Relaxed surfaces of ScN6Hf6Sn2 (R-3m)

Miller indices refer to the conventional cell with roughly a = 3.2 Å, c = 70.2 Å. A slab's termination, or an adsorbate's site, needn't be the most stable one. Unless it was free, the lattice is the bulk crystal's, which may come from another functional.

A (0001) slab (6 Hf, 6 N, 1 Sc and 2 Sn atoms), relaxed in r2SCAN:
15
Lattice="3.2092 0 0 -1.6046 2.7792 0 0 0 35.3822" pbc="T T F"
Sn 0 0 7.353
Hf 1.605 0.926 9.914
N 0 1.853 11.197
Hf 0 0 12.455
N 1.605 0.926 13.791
Hf 0 1.853 15.118
N 0 0 16.36
Sc 1.605 0.926 17.691
N 0 1.853 19.022
Hf 0 0 20.264
N 1.605 0.926 21.591
Hf 0 1.853 22.927
N 0 0 24.185
Hf 1.605 0.926 25.468
Sn 0 1.853 28.029
